Relaxed structures: I4/mmm Sr2TiO4(001) on P4/nmm CaHI(001)

1 cell of Sr2TiO4(001) on 1 of CaHI(001), with [100] along [100]; the film is strained by +3.4% and +3.4% in the plane and −1.9% along its normal. The learned potential PET-MAD placed the film on the substrate, for up to three pairs of terminations. DFT then relaxed up to 6 Å on each side of the interface, with the rest of the substrate held and the rest of the film rigid, and the same atoms of each slab alone.

The interface (6 Ca, 6 H, 6 I, 12 O, 6 Sr and 3 Ti atoms), relaxed in r2SCAN+rVV10:
39
Lattice="4.0116 0 0 0 4.0116 0 0 0 56" pbc="T T F"
I 2.009 4.011 6.699
Ca 0.002 2.004 8.291
H 0.002 0 9.504
H 2.004 2.005 9.504
Ca 2.006 0 10.716
I 0 2.006 12.288
I 2.006 0 15.473
Ca 0 2.006 17.044
H 0 0 18.259
H 2.006 2.006 18.259
Ca 2.006 0 19.473
I 0 2.006 21.045
I 2.006 0 24.23
Ca 4.01 2.004 25.805
H 2.004 2.003 27.025
H 4.009 4.009 27.025
Ca 2.001 4.007 28.24
I 4.004 1.999 29.787
O 2.181 0.074 33.069
Sr 0.337 2.215 33.277
O 0.228 0.151 34.984
Ti 2.326 0.199 34.971
O 2.275 2.121 34.984
Sr 0.3 2.186 36.771
O 2.204 0.091 36.94
O 0.254 2.146 39.195
Sr 2.26 0.139 39.378
O 0.254 0.141 41.148
Ti 0.255 2.146 41.149
O 2.26 2.145 41.148
Sr 2.26 0.139 42.92
O 0.255 2.146 43.102
O 2.179 0.115 45.366
Sr 0.314 2.169 45.538
O 0.213 0.144 47.324
Ti 2.343 0.179 47.337
O 2.272 2.131 47.326
Sr 0.383 2.186 49.047
O 2.133 0.106 49.232

The strained slab of I4/mmm Sr2TiO4(001) alone (12 O, 6 Sr and 3 Ti atoms), relaxed in r2SCAN+rVV10:
21
Lattice="4.0116 0 0 0 4.0116 0 0 0 30.24" pbc="T T F"
O 2.169 0.054 7.042
Sr 0.322 2.21 7.237
O 0.214 0.138 8.95
Ti 2.309 0.189 8.94
O 2.258 2.107 8.95
Sr 0.286 2.175 10.742
O 2.191 0.074 10.91
O 0.244 2.132 13.167
Sr 2.25 0.125 13.35
O 0.244 0.126 15.12
Ti 0.244 2.132 15.121
O 2.25 2.131 15.12
Sr 2.25 0.125 16.892
O 0.244 2.132 17.074
O 2.169 0.101 19.338
Sr 0.303 2.154 19.51
O 0.202 0.13 21.296
Ti 2.333 0.165 21.309
O 2.262 2.116 21.298
Sr 0.372 2.172 23.019
O 2.123 0.092 23.204
